Relaxed structures: R-3m RbHoS2(0001) on Cmcm InPO4(010)

8 cells of RbHoS2(0001) on 3 of InPO4(010), with [1-100] along [001]; the film is strained by −0.6% and −2.6% in the plane and +1.2% along its normal. The learned potential PET-MAD placed the film on the substrate, for up to three pairs of terminations. DFT then relaxed up to 6 Å on each side of the interface, with the rest of the substrate held and the rest of the film rigid, and the same atoms of each slab alone.

The interface (24 Ho, 30 In, 120 O, 30 P, 24 Rb and 48 S atoms), relaxed in r2SCAN+rVV10:
276
Lattice="0 6.7833 0 -15.9877 0 0 0 0 57.6" pbc="T T F"
O -12.587 3.789 6.779
O -7.258 3.789 6.779
O -1.929 3.789 6.779
O -12.594 6.385 6.775
O -7.265 6.385 6.775
O -1.935 6.385 6.775
P -13.099 5.087 7.41
P -7.77 5.087 7.41
P -2.44 5.087 7.41
O -14.682 5.084 7.663
O -9.353 5.084 7.663
O -4.024 5.084 7.663
In -10.933 3.429 8.317
In -5.603 3.429 8.317
In -0.274 3.429 8.317
In -10.934 6.747 8.316
In -5.604 6.747 8.316
In -0.275 6.747 8.316
O -14.786 1.693 8.471
O -12.174 1.696 8.522
O -9.457 1.693 8.471
O -6.845 1.696 8.522
O -4.128 1.693 8.471
O -1.515 1.696 8.522
O -12.29 5.09 8.779
O -6.961 5.09 8.779
O -1.632 5.09 8.779
P -13.487 1.695 9.402
P -8.157 1.695 9.402
P -2.828 1.695 9.402
O -13.44 0.417 10.202
O -8.111 0.417 10.202
O -2.782 0.417 10.202
O -13.441 2.973 10.201
O -8.111 2.973 10.201
O -2.782 2.973 10.201
O -15.951 3.777 10.358
O -10.622 3.777 10.358
O -5.292 3.777 10.358
O -15.952 6.397 10.357
O -10.623 6.397 10.357
O -5.294 6.397 10.357
P -15.981 5.087 11.119
P -10.652 5.087 11.119
P -5.323 5.087 11.119
O -14.715 5.088 12.024
O -11.931 5.088 12.024
O -9.386 5.088 12.024
O -6.602 5.088 12.024
O -4.056 5.088 12.024
O -1.273 5.088 12.024
In -13.323 0 12.259
In -7.994 0 12.259
In -2.665 0 12.259
In -13.323 3.392 12.259
In -7.994 3.392 12.259
In -2.665 3.392 12.259
O -14.715 1.696 12.494
O -11.931 1.696 12.494
O -9.386 1.696 12.494
O -6.602 1.696 12.494
O -4.056 1.696 12.494
O -1.273 1.696 12.494
P -10.658 1.696 13.403
P -5.329 1.696 13.403
P 0 1.696 13.403
O -10.658 0.405 14.19
O -5.329 0.405 14.19
O 0 0.405 14.19
O -10.658 2.986 14.19
O -5.329 2.986 14.19
O 0 2.986 14.19
O -13.323 3.797 14.301
O -7.994 3.797 14.301
O -2.665 3.797 14.301
O -13.323 6.378 14.301
O -7.994 6.378 14.301
O -2.665 6.378 14.301
P -13.323 5.088 15.087
P -7.994 5.088 15.087
P -2.665 5.088 15.087
O -14.596 5.088 15.996
O -12.05 5.088 15.996
O -9.267 5.088 15.996
O -6.721 5.088 15.996
O -3.937 5.088 15.996
O -1.392 5.088 15.996
In -10.658 0 16.231
In -5.329 0 16.231
In 0 0 16.231
In -10.658 3.392 16.231
In -5.329 3.392 16.231
In 0 3.392 16.231
O -14.596 1.696 16.466
O -12.05 1.696 16.466
O -9.267 1.696 16.466
O -6.721 1.696 16.466
O -3.937 1.696 16.466
O -1.392 1.696 16.466
P -13.323 1.696 17.375
P -7.994 1.696 17.375
P -2.665 1.696 17.375
O -13.323 0.405 18.162
O -7.994 0.405 18.162
O -2.665 0.405 18.162
O -13.323 2.986 18.162
O -7.994 2.986 18.162
O -2.665 2.986 18.162
O -10.658 3.797 18.273
O -5.329 3.797 18.273
O 0 3.797 18.273
O -10.658 6.378 18.273
O -5.329 6.378 18.273
O 0 6.378 18.273
P -10.658 5.088 19.06
P -5.329 5.088 19.06
P 0 5.088 19.06
O -14.715 5.088 19.968
O -11.931 5.088 19.968
O -9.386 5.088 19.968
O -6.602 5.088 19.968
O -4.056 5.088 19.968
O -1.273 5.088 19.968
In -13.323 0 20.204
In -7.994 0 20.204
In -2.665 0 20.204
In -13.323 3.392 20.204
In -7.994 3.392 20.204
In -2.665 3.392 20.204
O -14.715 1.696 20.439
O -11.931 1.696 20.439
O -9.386 1.696 20.439
O -6.602 1.696 20.439
O -4.056 1.696 20.439
O -1.273 1.696 20.439
P -10.658 1.629 21.334
P -5.327 1.734 21.34
P 0.001 1.667 21.336
O -10.663 0.24 21.947
O -15.962 0.308 22.005
O -5.297 3.098 21.999
O -5.329 0.512 22.235
O -15.979 2.904 22.207
O -7.987 3.74 22.248
O -10.634 2.815 22.27
O -13.291 3.699 22.285
O -2.696 3.861 22.328
O -13.386 6.264 22.282
O -8.052 6.303 22.331
O -2.686 6.426 22.251
P -13.28 4.982 23.09
P -7.949 4.984 23.097
P -2.625 5.18 23.095
O -11.944 5.01 23.935
O -6.614 5.025 23.936
O -1.285 5.168 23.928
In -10.44 6.62 23.94
In -5.091 3.449 24.008
In -15.735 6.748 24.009
O -9.188 4.911 24.101
O -14.528 4.959 24.086
O -3.861 5.215 24.108
O -12.047 1.172 24.25
O -1.365 1.337 24.201
O -6.705 2.072 24.22
In -5.528 0.151 24.302
In -10.82 3.13 24.331
In -0.197 3.285 24.26
O -9.247 1.528 24.651
O -14.556 1.719 24.694
O -3.883 1.789 24.756
P -13.086 1.563 25.388
P -7.782 1.726 25.353
P -2.387 1.67 25.382
O -7.259 0.318 25.738
O -12.536 2.965 25.75
O -1.875 3.091 25.74
O -7.911 2.819 26.337
O -13.215 0.518 26.436
O -2.364 0.61 26.42
Rb -15.729 0.856 28.049
Rb -12.061 5.106 28.003
Rb -7.673 5.104 27.99
Rb -3.279 5.144 27.984
S -11.685 2.921 30.344
S -7.657 2.91 30.34
S -3.635 2.922 30.336
S -9.695 6.273 30.267
S -5.625 6.273 30.272
S -15.653 2.925 30.395
S -13.718 6.326 30.384
S -1.61 6.322 30.387
Ho -7.659 0.626 31.715
Ho -11.657 0.644 31.761
Ho -3.665 0.646 31.762
Ho -13.657 4.032 31.819
Ho -9.662 4.011 31.77
Ho -5.655 4.011 31.769
Ho -1.664 4.029 31.817
Ho -15.653 0.659 31.908
S -9.644 1.733 33.285
S -5.674 1.734 33.287
S -11.641 5.162 33.314
S -7.659 5.154 33.286
S -3.677 5.161 33.314
S -13.626 1.766 33.351
S -1.695 1.765 33.35
S -15.654 5.146 33.365
Rb -15.653 2.864 35.661
Rb -11.656 2.864 35.661
Rb -7.659 2.864 35.661
Rb -3.663 2.864 35.661
Rb -13.655 6.256 35.661
Rb -9.658 6.256 35.661
Rb -5.661 6.256 35.661
Rb -1.664 6.256 35.661
S -15.653 0.61 38.016
S -11.656 0.61 38.016
S -7.659 0.61 38.016
S -3.662 0.61 38.016
S -13.655 4.001 38.016
S -9.658 4.001 38.016
S -5.661 4.001 38.016
S -1.664 4.001 38.016
Ho -13.654 1.734 39.508
Ho -9.658 1.734 39.508
Ho -5.661 1.734 39.508
Ho -1.664 1.734 39.508
Ho -15.653 5.125 39.508
Ho -11.656 5.125 39.508
Ho -7.659 5.125 39.508
Ho -3.662 5.125 39.508
S -15.653 2.858 41.001
S -11.656 2.858 41.001
S -7.659 2.858 41.001
S -3.662 2.858 41.001
S -13.654 6.25 41.001
S -9.658 6.25 41.001
S -5.661 6.25 41.001
S -1.664 6.25 41.001
Rb -15.653 0.603 43.355
Rb -11.656 0.603 43.355
Rb -7.659 0.603 43.355
Rb -3.663 0.603 43.355
Rb -13.655 3.995 43.355
Rb -9.658 3.995 43.355
Rb -5.661 3.995 43.355
Rb -1.664 3.995 43.355
S -13.658 1.729 45.682
S -9.661 1.729 45.682
S -5.664 1.729 45.682
S -1.667 1.729 45.682
S -15.657 5.099 45.685
S -11.66 5.099 45.685
S -7.663 5.099 45.685
S -3.666 5.099 45.685
Ho -15.659 2.82 47.212
Ho -11.662 2.82 47.212
Ho -7.665 2.82 47.212
Ho -3.668 2.82 47.212
Ho -13.661 6.243 47.194
Ho -9.664 6.243 47.194
Ho -5.667 6.243 47.194
Ho -1.671 6.243 47.194
S -15.656 0.569 48.701
S -11.659 0.569 48.701
S -7.662 0.569 48.701
S -3.665 0.569 48.701
S -13.658 3.957 48.711
S -9.662 3.957 48.711
S -5.665 3.957 48.711
S -1.668 3.957 48.711
Rb -15.656 5.087 50.788
Rb -11.659 5.087 50.788
Rb -7.662 5.087 50.788
Rb -3.666 5.087 50.788

The strained slab of R-3m RbHoS2(0001) alone (24 Ho, 24 Rb and 48 S atoms), relaxed in r2SCAN+rVV10:
96
Lattice="0 6.7833 0 -15.9877 0 0 0 0 35.84" pbc="T T F"
Rb -15.647 0.738 6.676
Rb -11.746 5.16 6.747
Rb -7.645 5.176 6.734
Rb -3.544 5.154 6.748
S -9.662 6.294 8.748
S -5.629 6.293 8.748
S -15.641 2.909 8.798
S -11.655 2.889 8.764
S -7.646 2.893 8.761
S -3.638 2.887 8.766
S -13.683 6.322 8.788
S -1.612 6.32 8.79
Ho -7.646 0.644 10.238
Ho -13.648 4.015 10.247
Ho -1.645 4.014 10.249
Ho -11.647 0.647 10.255
Ho -3.646 0.646 10.257
Ho -9.647 4.001 10.254
Ho -5.646 4 10.254
Ho -15.64 0.655 10.366
S -9.641 1.738 11.745
S -5.652 1.738 11.746
S -11.644 5.15 11.743
S -7.646 5.149 11.738
S -3.649 5.148 11.745
S -13.624 1.762 11.78
S -1.669 1.761 11.781
S -15.64 5.137 11.773
Rb -15.64 2.86 14.107
Rb -11.643 2.86 14.107
Rb -7.646 2.86 14.107
Rb -3.649 2.86 14.107
Rb -13.642 6.252 14.107
Rb -9.645 6.252 14.107
Rb -5.648 6.252 14.107
Rb -1.651 6.252 14.107
S -15.64 0.606 16.462
S -11.643 0.606 16.462
S -7.646 0.606 16.462
S -3.649 0.606 16.462
S -13.642 3.997 16.462
S -9.645 3.997 16.462
S -5.648 3.997 16.462
S -1.651 3.997 16.462
Ho -13.641 1.73 17.954
Ho -9.645 1.73 17.954
Ho -5.648 1.73 17.954
Ho -1.651 1.73 17.954
Ho -15.64 5.121 17.954
Ho -11.643 5.121 17.954
Ho -7.646 5.121 17.954
Ho -3.649 5.121 17.954
S -15.64 2.854 19.446
S -11.643 2.854 19.446
S -7.646 2.854 19.446
S -3.649 2.854 19.446
S -13.641 6.246 19.446
S -9.644 6.246 19.446
S -5.647 6.246 19.446
S -1.651 6.246 19.446
Rb -15.64 0.599 21.8
Rb -11.643 0.599 21.8
Rb -7.646 0.599 21.8
Rb -3.649 0.599 21.8
Rb -13.642 3.991 21.8
Rb -9.645 3.991 21.8
Rb -5.648 3.991 21.8
Rb -1.651 3.991 21.8
S -13.645 1.725 24.127
S -9.648 1.725 24.127
S -5.651 1.725 24.127
S -1.654 1.725 24.127
S -15.643 5.095 24.131
S -11.646 5.095 24.131
S -7.65 5.095 24.131
S -3.653 5.095 24.131
Ho -13.648 6.239 25.64
Ho -9.651 6.239 25.64
Ho -5.654 6.239 25.64
Ho -1.657 6.239 25.64
Ho -15.646 2.816 25.658
Ho -11.649 2.816 25.658
Ho -7.652 2.816 25.658
Ho -3.655 2.816 25.658
S -15.643 0.565 27.147
S -11.646 0.565 27.147
S -7.649 0.565 27.147
S -3.652 0.565 27.147
S -13.645 3.953 27.157
S -9.648 3.953 27.157
S -5.651 3.953 27.157
S -1.654 3.953 27.157
Rb -15.643 5.083 29.234
Rb -11.646 5.083 29.234
Rb -7.649 5.083 29.234
Rb -3.652 5.083 29.234
